Relaxed structures from a DFT study of the reaction CH3* + H* → CH4(g) (recombinative desorption) at two neighbouring rebonded atoms at a step's foot (Si-CH3 and Ge-H) on otherwise clean Si(001)-2×1 with rebonded SB steps

They can include metastable forms and reference structures, such as a clean host or a free molecule. Learned potentials proposed many of the starting structures, and made any amorphous part.

A slab (CGeH68Si203), relaxed in r2SCAN+rVV10 with the first 128 atoms held:
273
Lattice="15.3748 0 0 0 30.7495 0 0 0 22.5" pbc="T T F"
H 1.922 0.789 6
H 5.766 0.789 6
H 9.609 0.789 6
H 13.453 0.789 6
H 1.922 3.055 6
H 5.766 3.055 6
H 9.609 3.055 6
H 13.453 3.055 6
H 1.922 4.633 6
H 5.766 4.633 6
H 9.609 4.633 6
H 13.453 4.633 6
H 1.922 6.899 6
H 5.766 6.899 6
H 9.609 6.899 6
H 13.453 6.899 6
H 1.922 8.476 6
H 5.766 8.476 6
H 9.609 8.476 6
H 13.453 8.476 6
H 1.922 10.742 6
H 5.766 10.742 6
H 9.609 10.742 6
H 13.453 10.742 6
H 1.922 12.32 6
H 5.766 12.32 6
H 9.609 12.32 6
H 13.453 12.32 6
H 1.922 14.586 6
H 5.766 14.586 6
H 9.609 14.586 6
H 13.453 14.586 6
H 1.922 16.164 6
H 5.766 16.164 6
H 9.609 16.164 6
H 13.453 16.164 6
H 1.922 18.43 6
H 5.766 18.43 6
H 9.609 18.43 6
H 13.453 18.43 6
H 1.922 20.007 6
H 5.766 20.007 6
H 9.609 20.007 6
H 13.453 20.007 6
H 1.922 22.273 6
H 5.766 22.273 6
H 9.609 22.273 6
H 13.453 22.273 6
H 1.922 23.851 6
H 5.766 23.851 6
H 9.609 23.851 6
H 13.453 23.851 6
H 1.922 26.117 6
H 5.766 26.117 6
H 9.609 26.117 6
H 13.453 26.117 6
H 1.922 27.695 6
H 5.766 27.695 6
H 9.609 27.695 6
H 13.453 27.695 6
H 1.922 29.961 6
H 5.766 29.961 6
H 9.609 29.961 6
H 13.453 29.961 6
Si 1.922 1.922 6.968
Si 5.766 1.922 6.968
Si 9.609 1.922 6.968
Si 13.453 1.922 6.968
Si 1.922 5.766 6.968
Si 5.766 5.766 6.968
Si 9.609 5.766 6.968
Si 13.453 5.766 6.968
Si 1.922 9.609 6.968
Si 5.766 9.609 6.968
Si 9.609 9.609 6.968
Si 13.453 9.609 6.968
Si 1.922 13.453 6.968
Si 5.766 13.453 6.968
Si 9.609 13.453 6.968
Si 13.453 13.453 6.968
Si 1.922 17.297 6.968
Si 5.766 17.297 6.968
Si 9.609 17.297 6.968
Si 13.453 17.297 6.968
Si 1.922 21.14 6.968
Si 5.766 21.14 6.968
Si 9.609 21.14 6.968
Si 13.453 21.14 6.968
Si 1.922 24.984 6.968
Si 5.766 24.984 6.968
Si 9.609 24.984 6.968
Si 13.453 24.984 6.968
Si 1.922 28.828 6.968
Si 5.766 28.828 6.968
Si 9.609 28.828 6.968
Si 13.453 28.828 6.968
Si 0 1.922 8.327
Si 3.844 1.922 8.327
Si 7.687 1.922 8.327
Si 11.531 1.922 8.327
Si 0 5.766 8.327
Si 3.844 5.766 8.327
Si 7.687 5.766 8.327
Si 11.531 5.766 8.327
Si 0 9.609 8.327
Si 3.844 9.609 8.327
Si 7.687 9.609 8.327
Si 11.531 9.609 8.327
Si 0 13.453 8.327
Si 3.844 13.453 8.327
Si 7.687 13.453 8.327
Si 11.531 13.453 8.327
Si 0 17.297 8.327
Si 3.844 17.297 8.327
Si 7.687 17.297 8.327
Si 11.531 17.297 8.327
Si 0 21.14 8.327
Si 3.844 21.14 8.327
Si 7.687 21.14 8.327
Si 11.531 21.14 8.327
Si 0 24.984 8.327
Si 3.844 24.984 8.327
Si 7.687 24.984 8.327
Si 11.531 24.984 8.327
Si 0 28.828 8.327
Si 3.844 28.828 8.327
Si 7.687 28.828 8.327
Si 11.531 28.828 8.327
Si 0 3.834 9.616
Si 7.686 3.833 9.615
Si 3.844 3.854 9.615
Si 11.529 3.853 9.615
Si 0.002 11.529 9.625
Si 3.866 11.514 9.622
Si 7.658 11.524 9.606
Si 11.531 11.525 9.616
Si 0.015 26.907 9.618
Si 3.893 26.923 9.619
Si 7.703 26.906 9.619
Si 11.581 26.922 9.618
Si 3.862 15.372 9.679
Si 7.664 15.373 9.676
Si 11.548 15.377 9.672
Si 15.348 15.378 9.671
Si 3.873 19.221 9.714
Si 7.661 19.219 9.71
Si 11.566 19.218 9.717
Si 15.341 19.216 9.713
Si 3.848 23.062 9.673
Si 7.644 23.065 9.667
Si 11.534 23.06 9.676
Si 15.337 23.062 9.671
Si 0.009 7.705 9.796
Si 3.85 7.71 9.785
Si 7.686 7.703 9.797
Si 11.531 7.71 9.78
Si 3.841 30.736 9.792
Si 7.686 30.723 9.783
Si 11.529 30.736 9.792
Si 15.373 30.724 9.783
Si 1.922 3.842 10.938
Si 5.765 3.844 10.94
Si 9.608 3.837 10.939
Si 13.451 3.842 10.938
Si 1.936 11.495 10.918
Si 9.584 11.461 10.868
Si 13.455 11.579 10.942
Si 1.957 26.945 10.887
Si 9.647 26.933 10.887
Si 5.767 11.547 10.956
Si 9.61 15.348 10.97
Si 1.911 15.357 10.966
Si 1.917 19.219 11.011
Si 9.611 19.215 11.012
Si 1.902 23.081 10.963
Si 9.58 23.074 10.958
Si 5.806 26.867 10.972
Si 13.493 26.866 10.97
Si 5.763 15.389 11.087
Si 13.447 15.425 11.078
Si 5.743 23.032 11.078
Si 13.432 23.024 11.081
Si 1.933 7.735 11.236
Si 9.62 7.725 11.228
Si 13.452 7.739 11.22
Si 5.762 7.764 11.236
Si 5.771 19.227 11.177
Si 13.458 19.215 11.195
Si 1.912 30.701 11.227
Si 5.769 30.687 11.226
Si 9.601 30.696 11.226
Si 13.456 30.685 11.225
Si 1.937 13.399 12.229
Si 9.603 13.36 12.181
Si 1.928 25.05 12.205
Si 9.611 25.038 12.209
Si 13.431 13.459 12.339
Si 1.906 17.268 12.314
Si 9.617 17.261 12.32
Si 1.903 21.172 12.313
Si 9.589 21.167 12.307
Si 5.76 13.42 12.361
Si 5.738 24.987 12.362
Si 13.427 24.982 12.356
Si 1.815 2.008 12.455
Si 5.868 2 12.453
Si 9.501 2.003 12.458
Si 13.554 2 12.452
Si 2.034 5.675 12.46
Si 5.662 5.69 12.452
Si 9.718 5.67 12.457
Si 13.348 5.68 12.457
Si 5.717 9.838 12.537
Si 9.598 9.797 12.5
Si 13.452 9.822 12.508
Si 5.763 17.258 12.535
Si 2.001 28.645 12.538
Si 9.692 28.637 12.536
Si 2.05 9.779 12.582
Si 13.448 17.256 12.584
Si 5.778 21.189 12.558
Si 13.461 21.181 12.564
Si 5.662 28.628 12.554
Si 13.35 28.624 12.553
Si 3.844 2.899 13.192
Si 11.529 2.895 13.192
Si 0.003 4.785 13.189
Si 7.685 4.782 13.185
Si 7.683 27.73 13.339
Si 15.371 27.733 13.347
Si 0.064 10.719 13.386
Si 3.823 12.917 13.624
Si 7.722 12.963 13.587
Si 11.463 13.142 13.587
Si 0.033 13.163 13.577
Si 0.039 25.279 13.573
Si 7.727 25.286 13.577
Si 3.804 25.509 13.615
Si 11.493 25.48 13.616
Si 7.688 10.47 13.74
Ge 11.517 10.613 13.762
Si 0.107 17.102 13.834
Si 3.748 17.124 13.8
Si 11.416 17.129 13.849
Si 7.777 17.161 13.804
Si 0.107 21.34 13.837
Si 3.745 21.318 13.797
Si 11.42 21.256 13.789
Si 7.791 21.42 13.837
Si 7.682 2.554 13.901
Si 15.37 2.556 13.898
Si 3.851 5.127 13.905
Si 11.533 5.124 13.907
Si 3.874 10.428 13.974
Si 3.814 27.998 13.987
Si 11.502 27.979 13.982
Si 2.901 14.933 14.404
Si 8.648 14.985 14.432
Si 2.877 23.498 14.41
Si 10.581 23.461 14.417
Si 2.921 19.221 14.545
Si 8.568 19.285 14.542
Si 0.699 19.22 14.794
Si 10.788 19.216 14.853
Si 0.67 15.024 15.006
Si 10.867 15.041 14.971
Si 0.653 23.418 15.025
Si 8.351 23.454 15.07
H 11.536 10.065 15.199
H 7.717 8.773 15.543
C 7.715 9.866 15.522
H 8.605 10.221 16.043
H 6.832 10.215 16.059

A slab (CGeH68Si203), relaxed in r2SCAN+rVV10 with the first 128 atoms held:
273
Lattice="15.3748 0 0 0 30.7495 0 0 0 22.5" pbc="T T F"
H 1.922 0.789 6
H 5.766 0.789 6
H 9.609 0.789 6
H 13.453 0.789 6
H 1.922 3.055 6
H 5.766 3.055 6
H 9.609 3.055 6
H 13.453 3.055 6
H 1.922 4.633 6
H 5.766 4.633 6
H 9.609 4.633 6
H 13.453 4.633 6
H 1.922 6.899 6
H 5.766 6.899 6
H 9.609 6.899 6
H 13.453 6.899 6
H 1.922 8.476 6
H 5.766 8.476 6
H 9.609 8.476 6
H 13.453 8.476 6
H 1.922 10.742 6
H 5.766 10.742 6
H 9.609 10.742 6
H 13.453 10.742 6
H 1.922 12.32 6
H 5.766 12.32 6
H 9.609 12.32 6
H 13.453 12.32 6
H 1.922 14.586 6
H 5.766 14.586 6
H 9.609 14.586 6
H 13.453 14.586 6
H 1.922 16.164 6
H 5.766 16.164 6
H 9.609 16.164 6
H 13.453 16.164 6
H 1.922 18.43 6
H 5.766 18.43 6
H 9.609 18.43 6
H 13.453 18.43 6
H 1.922 20.007 6
H 5.766 20.007 6
H 9.609 20.007 6
H 13.453 20.007 6
H 1.922 22.273 6
H 5.766 22.273 6
H 9.609 22.273 6
H 13.453 22.273 6
H 1.922 23.851 6
H 5.766 23.851 6
H 9.609 23.851 6
H 13.453 23.851 6
H 1.922 26.117 6
H 5.766 26.117 6
H 9.609 26.117 6
H 13.453 26.117 6
H 1.922 27.695 6
H 5.766 27.695 6
H 9.609 27.695 6
H 13.453 27.695 6
H 1.922 29.961 6
H 5.766 29.961 6
H 9.609 29.961 6
H 13.453 29.961 6
Si 1.922 1.922 6.968
Si 5.766 1.922 6.968
Si 9.609 1.922 6.968
Si 13.453 1.922 6.968
Si 1.922 5.766 6.968
Si 5.766 5.766 6.968
Si 9.609 5.766 6.968
Si 13.453 5.766 6.968
Si 1.922 9.609 6.968
Si 5.766 9.609 6.968
Si 9.609 9.609 6.968
Si 13.453 9.609 6.968
Si 1.922 13.453 6.968
Si 5.766 13.453 6.968
Si 9.609 13.453 6.968
Si 13.453 13.453 6.968
Si 1.922 17.297 6.968
Si 5.766 17.297 6.968
Si 9.609 17.297 6.968
Si 13.453 17.297 6.968
Si 1.922 21.14 6.968
Si 5.766 21.14 6.968
Si 9.609 21.14 6.968
Si 13.453 21.14 6.968
Si 1.922 24.984 6.968
Si 5.766 24.984 6.968
Si 9.609 24.984 6.968
Si 13.453 24.984 6.968
Si 1.922 28.828 6.968
Si 5.766 28.828 6.968
Si 9.609 28.828 6.968
Si 13.453 28.828 6.968
Si 0 1.922 8.327
Si 3.844 1.922 8.327
Si 7.687 1.922 8.327
Si 11.531 1.922 8.327
Si 0 5.766 8.327
Si 3.844 5.766 8.327
Si 7.687 5.766 8.327
Si 11.531 5.766 8.327
Si 0 9.609 8.327
Si 3.844 9.609 8.327
Si 7.687 9.609 8.327
Si 11.531 9.609 8.327
Si 0 13.453 8.327
Si 3.844 13.453 8.327
Si 7.687 13.453 8.327
Si 11.531 13.453 8.327
Si 0 17.297 8.327
Si 3.844 17.297 8.327
Si 7.687 17.297 8.327
Si 11.531 17.297 8.327
Si 0 21.14 8.327
Si 3.844 21.14 8.327
Si 7.687 21.14 8.327
Si 11.531 21.14 8.327
Si 0 24.984 8.327
Si 3.844 24.984 8.327
Si 7.687 24.984 8.327
Si 11.531 24.984 8.327
Si 0 28.828 8.327
Si 3.844 28.828 8.327
Si 7.687 28.828 8.327
Si 11.531 28.828 8.327
Si 3.844 3.834 9.616
Si 11.532 3.833 9.616
Si 0 3.854 9.615
Si 7.689 3.853 9.614
Si 3.843 11.528 9.624
Si 7.687 11.526 9.612
Si 11.559 11.521 9.608
Si 15.353 11.516 9.622
Si 3.829 26.907 9.617
Si 7.638 26.922 9.617
Si 11.516 26.906 9.618
Si 15.326 26.923 9.618
Si 3.871 15.377 9.673
Si 7.67 15.378 9.672
Si 11.552 15.372 9.678
Si 15.355 15.372 9.679
Si 3.878 19.217 9.713
Si 7.653 19.218 9.717
Si 11.556 19.219 9.71
Si 15.345 19.221 9.715
Si 3.881 23.063 9.672
Si 7.683 23.06 9.676
Si 11.573 23.065 9.667
Si 15.369 23.062 9.674
Si 3.839 7.705 9.795
Si 7.687 7.708 9.777
Si 11.53 7.705 9.798
Si 15.373 7.71 9.782
Si 0.002 30.737 9.793
Si 3.845 30.724 9.783
Si 7.689 30.737 9.792
Si 11.532 30.724 9.784
Si 1.922 3.843 10.938
Si 5.768 3.844 10.939
Si 9.609 3.839 10.939
Si 13.454 3.844 10.941
Si 1.909 11.497 10.917
Si 9.629 11.459 10.866
Si 5.766 11.581 10.941
Si 1.888 26.945 10.885
Si 9.572 26.936 10.885
Si 13.453 11.545 10.957
Si 9.606 15.344 10.972
Si 1.931 15.356 10.967
Si 1.927 19.22 11.011
Si 9.607 19.214 11.014
Si 1.94 23.081 10.964
Si 9.638 23.075 10.959
Si 5.726 26.866 10.969
Si 13.413 26.867 10.97
Si 5.773 15.426 11.08
Si 13.454 15.387 11.088
Si 5.785 23.024 11.081
Si 13.473 23.031 11.078
Si 1.915 7.735 11.233
Si 5.77 7.744 11.221
Si 9.592 7.725 11.227
Si 13.461 7.756 11.231
Si 5.762 19.217 11.194
Si 13.446 19.226 11.177
Si 1.932 30.703 11.227
Si 5.763 30.687 11.227
Si 9.617 30.699 11.227
Si 13.449 30.688 11.227
Si 1.908 13.399 12.23
Si 9.614 13.355 12.181
Si 9.607 25.041 12.208
Si 1.914 25.051 12.205
Si 5.795 13.459 12.338
Si 1.936 17.267 12.312
Si 9.6 17.257 12.322
Si 1.941 21.171 12.313
Si 9.629 21.167 12.309
Si 13.46 13.418 12.364
Si 5.791 24.983 12.355
Si 13.478 24.987 12.36
Si 2.028 2.011 12.456
Si 5.663 2.003 12.455
Si 9.715 2.006 12.459
Si 13.35 2.001 12.456
Si 1.81 5.677 12.458
Si 5.874 5.683 12.457
Si 9.497 5.672 12.456
Si 13.558 5.688 12.452
Si 5.798 9.828 12.515
Si 9.556 9.796 12.498
Si 13.544 9.827 12.527
Si 13.451 17.258 12.536
Si 1.842 28.645 12.536
Si 9.525 28.639 12.534
Si 1.812 9.78 12.578
Si 5.768 17.259 12.583
Si 5.757 21.182 12.564
Si 13.439 21.189 12.559
Si 5.868 28.624 12.55
Si 13.556 28.628 12.551
Si 7.688 2.902 13.196
Si 15.373 2.903 13.192
Si 3.843 4.792 13.188
Si 11.532 4.791 13.188
Si 3.848 27.733 13.344
Si 11.533 27.733 13.337
Si 3.799 10.717 13.383
Si 0.023 12.914 13.626
Si 11.491 12.997 13.592
Si 7.755 13.086 13.585
Si 3.816 13.162 13.573
Si 3.805 25.28 13.571
Si 11.491 25.292 13.577
Si 0.037 25.507 13.614
Si 7.725 25.482 13.614
Ge 11.526 10.471 13.727
Si 7.692 10.594 13.769
Si 0.093 17.127 13.798
Si 3.735 17.115 13.833
Si 7.798 17.129 13.847
Si 11.438 17.174 13.807
Si 0.097 21.318 13.795
Si 3.736 21.334 13.837
Si 7.797 21.26 13.789
Si 11.428 21.424 13.84
Si 3.846 2.566 13.899
Si 11.534 2.562 13.899
Si 7.685 5.132 13.915
Si 15.369 5.131 13.906
Si 15.363 10.423 13.976
Si 0.029 27.997 13.982
Si 7.716 27.98 13.978
Si 0.939 14.935 14.401
Si 10.572 15.009 14.446
Si 0.964 23.496 14.407
Si 8.635 23.464 14.418
Si 0.928 19.223 14.542
Si 10.65 19.295 14.546
Si 3.148 19.223 14.818
Si 8.429 19.217 14.849
Si 8.35 15.025 14.931
Si 3.173 15.029 14.99
Si 3.188 23.416 15.02
Si 10.865 23.46 15.067
H 11.501 10.001 15.192
H 7.679 8.85 15.54
C 7.698 9.941 15.535
H 6.827 10.307 16.082
H 8.596 10.273 16.059

A slab (GeH64Si203), relaxed in r2SCAN+rVV10 with the first 128 atoms held:
268
Lattice="15.3748 0 0 0 30.7495 0 0 0 22.5" pbc="T T F"
H 1.922 0.789 6
H 5.766 0.789 6
H 9.609 0.789 6
H 13.453 0.789 6
H 1.922 3.055 6
H 5.766 3.055 6
H 9.609 3.055 6
H 13.453 3.055 6
H 1.922 4.633 6
H 5.766 4.633 6
H 9.609 4.633 6
H 13.453 4.633 6
H 1.922 6.899 6
H 5.766 6.899 6
H 9.609 6.899 6
H 13.453 6.899 6
H 1.922 8.476 6
H 5.766 8.476 6
H 9.609 8.476 6
H 13.453 8.476 6
H 1.922 10.742 6
H 5.766 10.742 6
H 9.609 10.742 6
H 13.453 10.742 6
H 1.922 12.32 6
H 5.766 12.32 6
H 9.609 12.32 6
H 13.453 12.32 6
H 1.922 14.586 6
H 5.766 14.586 6
H 9.609 14.586 6
H 13.453 14.586 6
H 1.922 16.164 6
H 5.766 16.164 6
H 9.609 16.164 6
H 13.453 16.164 6
H 1.922 18.43 6
H 5.766 18.43 6
H 9.609 18.43 6
H 13.453 18.43 6
H 1.922 20.007 6
H 5.766 20.007 6
H 9.609 20.007 6
H 13.453 20.007 6
H 1.922 22.273 6
H 5.766 22.273 6
H 9.609 22.273 6
H 13.453 22.273 6
H 1.922 23.851 6
H 5.766 23.851 6
H 9.609 23.851 6
H 13.453 23.851 6
H 1.922 26.117 6
H 5.766 26.117 6
H 9.609 26.117 6
H 13.453 26.117 6
H 1.922 27.695 6
H 5.766 27.695 6
H 9.609 27.695 6
H 13.453 27.695 6
H 1.922 29.961 6
H 5.766 29.961 6
H 9.609 29.961 6
H 13.453 29.961 6
Si 1.922 1.922 6.968
Si 5.766 1.922 6.968
Si 9.609 1.922 6.968
Si 13.453 1.922 6.968
Si 1.922 5.766 6.968
Si 5.766 5.766 6.968
Si 9.609 5.766 6.968
Si 13.453 5.766 6.968
Si 1.922 9.609 6.968
Si 5.766 9.609 6.968
Si 9.609 9.609 6.968
Si 13.453 9.609 6.968
Si 1.922 13.453 6.968
Si 5.766 13.453 6.968
Si 9.609 13.453 6.968
Si 13.453 13.453 6.968
Si 1.922 17.297 6.968
Si 5.766 17.297 6.968
Si 9.609 17.297 6.968
Si 13.453 17.297 6.968
Si 1.922 21.14 6.968
Si 5.766 21.14 6.968
Si 9.609 21.14 6.968
Si 13.453 21.14 6.968
Si 1.922 24.984 6.968
Si 5.766 24.984 6.968
Si 9.609 24.984 6.968
Si 13.453 24.984 6.968
Si 1.922 28.828 6.968
Si 5.766 28.828 6.968
Si 9.609 28.828 6.968
Si 13.453 28.828 6.968
Si 0 1.922 8.327
Si 3.844 1.922 8.327
Si 7.687 1.922 8.327
Si 11.531 1.922 8.327
Si 0 5.766 8.327
Si 3.844 5.766 8.327
Si 7.687 5.766 8.327
Si 11.531 5.766 8.327
Si 0 9.609 8.327
Si 3.844 9.609 8.327
Si 7.687 9.609 8.327
Si 11.531 9.609 8.327
Si 0 13.453 8.327
Si 3.844 13.453 8.327
Si 7.687 13.453 8.327
Si 11.531 13.453 8.327
Si 0 17.297 8.327
Si 3.844 17.297 8.327
Si 7.687 17.297 8.327
Si 11.531 17.297 8.327
Si 0 21.14 8.327
Si 3.844 21.14 8.327
Si 7.687 21.14 8.327
Si 11.531 21.14 8.327
Si 0 24.984 8.327
Si 3.844 24.984 8.327
Si 7.687 24.984 8.327
Si 11.531 24.984 8.327
Si 0 28.828 8.327
Si 3.844 28.828 8.327
Si 7.687 28.828 8.327
Si 11.531 28.828 8.327
Si 3.843 3.834 9.615
Si 11.53 3.833 9.615
Si 0 3.854 9.614
Si 7.687 3.854 9.615
Si 0.008 11.53 9.623
Si 3.891 11.513 9.623
Si 7.706 11.53 9.621
Si 11.58 11.516 9.616
Si 3.828 26.908 9.618
Si 7.638 26.923 9.618
Si 11.516 26.907 9.618
Si 15.327 26.923 9.618
Si 3.847 15.377 9.677
Si 7.65 15.373 9.671
Si 11.534 15.377 9.676
Si 15.337 15.374 9.669
Si 3.875 19.217 9.712
Si 7.656 19.221 9.712
Si 11.562 19.217 9.713
Si 15.344 19.221 9.713
Si 3.88 23.064 9.67
Si 7.682 23.061 9.676
Si 11.568 23.064 9.669
Si 15.37 23.06 9.676
Si 0.001 7.711 9.78
Si 3.842 7.699 9.791
Si 7.683 7.71 9.779
Si 11.529 7.699 9.792
Si 0.002 30.737 9.792
Si 3.845 30.724 9.783
Si 7.69 30.737 9.792
Si 11.533 30.724 9.783
Si 1.921 3.843 10.938
Si 5.765 3.843 10.939
Si 9.608 3.842 10.937
Si 13.453 3.843 10.939
Si 1.953 11.494 10.892
Si 9.65 11.487 10.889
Si 1.887 26.944 10.888
Si 9.573 26.944 10.887
Si 5.809 11.569 10.975
Si 13.483 11.567 10.978
Si 1.897 15.359 10.966
Si 9.586 15.357 10.968
Si 1.922 19.218 11.01
Si 9.609 19.221 11.009
Si 1.944 23.077 10.966
Si 9.632 23.081 10.965
Si 5.726 26.868 10.969
Si 13.414 26.867 10.969
Si 5.746 15.411 11.079
Si 13.435 15.408 11.077
Si 5.783 23.029 11.078
Si 13.471 23.029 11.078
Si 1.915 7.733 11.226
Si 5.768 7.747 11.225
Si 9.595 7.73 11.219
Si 13.462 7.748 11.22
Si 5.765 19.22 11.185
Si 13.453 19.219 11.186
Si 1.93 30.704 11.227
Si 5.762 30.689 11.225
Si 9.618 30.704 11.227
Si 13.449 30.688 11.227
Si 1.929 13.392 12.209
Si 9.626 13.385 12.205
Si 1.915 25.047 12.205
Si 9.601 25.049 12.206
Si 1.905 17.271 12.315
Si 9.592 17.274 12.314
Si 1.934 21.165 12.317
Si 9.621 21.169 12.315
Si 5.742 13.454 12.361
Si 13.42 13.454 12.362
Si 5.791 24.987 12.357
Si 13.479 24.987 12.358
Si 2.029 2.01 12.456
Si 5.662 2.003 12.454
Si 9.716 2.01 12.457
Si 13.35 2.002 12.456
Si 1.815 5.677 12.457
Si 5.869 5.684 12.455
Si 9.5 5.677 12.452
Si 13.559 5.686 12.452
Si 2.015 9.787 12.542
Si 9.681 9.78 12.526
Si 13.363 9.8 12.549
Si 1.837 28.647 12.536
Si 5.866 28.629 12.549
Si 9.524 28.647 12.535
Si 5.656 9.804 12.557
Si 5.776 17.255 12.56
Si 13.464 17.253 12.558
Si 5.75 21.186 12.559
Si 13.437 21.186 12.558
Si 13.555 28.627 12.55
Si 0 2.903 13.191
Si 7.687 2.902 13.19
Si 3.844 4.785 13.191
Si 11.533 4.789 13.185
Si 0.007 10.699 13.326
Si 7.681 10.702 13.319
Si 3.844 27.738 13.34
Si 11.532 27.736 13.338
Si 3.807 12.942 13.616
Si 11.49 12.982 13.636
Si 0.038 13.146 13.572
Si 7.736 13.159 13.57
Si 3.803 25.287 13.573
Si 11.49 25.289 13.572
Si 0.038 25.5 13.614
Si 7.723 25.501 13.615
Si 0.104 17.047 13.839
Si 7.791 17.066 13.838
Si 3.743 17.16 13.791
Si 11.431 17.172 13.794
Si 0.094 21.289 13.793
Si 7.782 21.288 13.79
Si 3.735 21.369 13.839
Si 11.422 21.39 13.837
Si 3.847 2.556 13.903
Si 11.534 2.561 13.902
Si 7.685 5.131 13.902
Si 15.372 5.133 13.904
Si 3.818 10.448 13.986
Si 0.025 27.993 13.984
Si 7.712 27.995 13.983
Ge 11.499 10.411 14.112
Si 2.896 14.961 14.413
Si 10.568 14.995 14.414
Si 0.952 23.481 14.408
Si 8.636 23.483 14.41
Si 0.822 19.18 14.616
Si 10.714 19.268 14.649
Si 3.051 19.25 14.692
Si 8.486 19.193 14.661
Si 0.668 14.993 15.038
Si 8.344 15.012 15.04
Si 3.18 23.434 15.029
Si 10.865 23.444 15.041
